Relaxed crystal structures

CaMn2Co5 (P63/mmc), relaxed in r2SCAN:
{"group": "P6_3/mmc", "cell": {"a": 4.695, "c": 11.804}, "sites": [["Ca", "2a", 0, 0, 0], ["Mn", "4f", "1/3", "2/3", 0.1365], ["Co", "4f", "1/3", "2/3", 0.5846], ["Co", "6h", 0.8368, 0.6736, 0.25]]}

CaMn2Co5 (P4/nmm), relaxed in r2SCAN:
{"group": "P4/nmm", "origin": 1, "cell": {"a": 3.97, "c": 15.95}, "sites": [["Mn", "2c", 0, 0.5, -0.0006], ["Co", "4f", 0, 0, 0.0936], ["Mn", "2c", 0, 0.5, 0.8176], ["Co", "2c", 0, 0.5, 0.1846], ["Co", "4f", 0, 0, 0.2669], ["Ca", "2c", 0, 0.5, 0.4034]]}

CaMn2Co5 (R3m), relaxed in r2SCAN:
{"group": "R3m", "cell": {"a": 4.028, "c": 53.004}, "sites": [["Ca", "3a", 0, 0, 0], ["Co", "3a", 0, 0, 0.7033], ["Co", "3a", 0, 0, 0.3759], ["Mn", "3a", 0, 0, 0.061], ["Co", "3a", 0, 0, 0.746], ["Mn", "3a", 0, 0, 0.426], ["Co", "3a", 0, 0, 0.1097], ["Co", "3a", 0, 0, 0.7914], ["Co", "3a", 0, 0, 0.4724], ["Mn", "3a", 0, 0, 0.1563], ["Co", "3a", 0, 0, 0.8379], ["Mn", "3a", 0, 0, 0.519], ["Co", "3a", 0, 0, 0.2055], ["Co", "3a", 0, 0, 0.8854], ["Co", "3a", 0, 0, 0.5626], ["Ca", "3a", 0, 0, 0.2647]]}

CaMn2Co5 (P-3m1), relaxed in r2SCAN:
{"group": "P-3m1", "cell": {"a": 4.035, "c": 44.295}, "sites": [["Co", "1a", 0, 0, 0], ["Mn", "2d", "1/3", "2/3", 0.0183], ["Co", "2d", "1/3", "2/3", -0.0383], ["Co", "2c", 0, 0, 0.0555], ["Co", "2d", "1/3", "2/3", 0.0745], ["Mn", "2d", "1/3", "2/3", -0.0931], ["Co", "2c", 0, 0, 0.1112], ["Co", "2d", "1/3", "2/3", 0.1299], ["Co", "2d", "1/3", "2/3", -0.1484], ["Mn", "2c", 0, 0, 0.1667], ["Co", "2d", "1/3", "2/3", 0.1854], ["Co", "2d", "1/3", "2/3", -0.204], ["Co", "2c", 0, 0, 0.2217], ["Mn", "2d", "1/3", "2/3", 0.2419], ["Co", "2d", "1/3", "2/3", -0.2579], ["Mn", "2c", 0, 0, 0.2799], ["Co", "2d", "1/3", "2/3", 0.3017], ["Co", "2d", "1/3", "2/3", -0.3091], ["Ca", "2c", 0, 0, 0.3526], ["Ca", "2d", "1/3", "2/3", 0.4285], ["Ca", "1b", 0, 0, 0.5]]}

CaMn2Co5 (R-3m), relaxed in r2SCAN:
{"group": "R-3m", "cell": {"a": 4.025, "c": 25.852}, "sites": [["Co", "3a", 0, 0, 0], ["Ca", "3b", 0, 0, 0.5], ["Mn", "6c", 0, 0, 0.3682], ["Co", "6c", 0, 0, 0.7382], ["Co", "6c", 0, 0, 0.0864]]}

CaMn2Co5 (P-3m1), relaxed in r2SCAN:
{"group": "P-3m1", "cell": {"a": 4.022, "c": 26.681}, "sites": [["Co", "1a", 0, 0, 0], ["Co", "2d", "1/3", "2/3", 0.031], ["Mn", "2d", "1/3", "2/3", -0.0614], ["Co", "2c", 0, 0, 0.0922], ["Co", "2d", "1/3", "2/3", 0.1233], ["Co", "2d", "1/3", "2/3", -0.1538], ["Mn", "2c", 0, 0, 0.1846], ["Co", "2d", "1/3", "2/3", 0.2143], ["Co", "2d", "1/3", "2/3", -0.2496], ["Co", "2c", 0, 0, 0.2754], ["Mn", "2d", "1/3", "2/3", 0.3041], ["Ca", "2d", "1/3", "2/3", -0.376], ["Ca", "1b", 0, 0, 0.5]]}

CaMn2Co5 (P-3m1), relaxed in r2SCAN:
{"group": "P-3m1", "cell": {"a": 4.031, "c": 62.484}, "sites": [["Co", "1a", 0, 0, 0], ["Co", "2d", "1/3", "2/3", 0.0131], ["Mn", "2d", "1/3", "2/3", -0.0263], ["Co", "2c", 0, 0, 0.0393], ["Co", "2d", "1/3", "2/3", 0.0525], ["Co", "2d", "1/3", "2/3", -0.0656], ["Mn", "2c", 0, 0, 0.0786], ["Co", "2d", "1/3", "2/3", 0.0918], ["Co", "2d", "1/3", "2/3", -0.1052], ["Co", "2c", 0, 0, 0.1175], ["Mn", "2d", "1/3", "2/3", 0.1316], ["Co", "2d", "1/3", "2/3", -0.1446], ["Mn", "2c", 0, 0, 0.1575], ["Co", "2d", "1/3", "2/3", 0.1717], ["Co", "2d", "1/3", "2/3", -0.184], ["Co", "2c", 0, 0, 0.1973], ["Mn", "2d", "1/3", "2/3", 0.2105], ["Co", "2d", "1/3", "2/3", -0.2236], ["Co", "2c", 0, 0, 0.2368], ["Co", "2d", "1/3", "2/3", 0.2494], ["Mn", "2d", "1/3", "2/3", -0.2637], ["Co", "2c", 0, 0, 0.275], ["Mn", "2d", "1/3", "2/3", 0.2907], ["Co", "2d", "1/3", "2/3", -0.3061], ["Co", "2c", 0, 0, 0.3113], ["Ca", "2d", "1/3", "2/3", 0.3425], ["Ca", "2d", "1/3", "2/3", -0.3965], ["Ca", "2d", "1/3", "2/3", 0.4482], ["Ca", "1b", 0, 0, 0.5]]}

CaMn2Co5 (Cmcm), relaxed in r2SCAN:
{"group": "Cmcm", "cell": {"a": 4.026, "b": 90.194, "c": 4.026}, "sites": [["Ca", "4c", 0, 0.1769, 0.25], ["Ca", "4c", 0, 0.2349, 0.25], ["Ca", "4c", 0, 0.295, 0.25], ["Mn", "4c", 0, 0.5245, 0.25], ["Mn", "4c", 0, 0.5559, 0.25], ["Mn", "4c", 0, 0.6198, 0.25], ["Mn", "4c", 0, 0.8802, 0.25], ["Mn", "4c", 0, 0.9441, 0.25], ["Mn", "4c", 0, 0.9755, 0.25], ["Co", "4c", 0, 0.007, 0.25], ["Co", "4c", 0, 0.0402, 0.25], ["Co", "4c", 0, 0.0732, 0.25], ["Co", "4c", 0, 0.103, 0.25], ["Co", "4c", 0, 0.1372, 0.25], ["Co", "4c", 0, 0.3355, 0.25], ["Co", "4c", 0, 0.3638, 0.25], ["Co", "4c", 0, 0.397, 0.25], ["Co", "4c", 0, 0.4268, 0.25], ["Co", "4c", 0, 0.4598, 0.25], ["Co", "4c", 0, 0.493, 0.25], ["Co", "4c", 0, 0.5879, 0.25], ["Co", "4c", 0, 0.6515, 0.25], ["Co", "4c", 0, 0.8485, 0.25], ["Co", "4c", 0, 0.9121, 0.25]]}
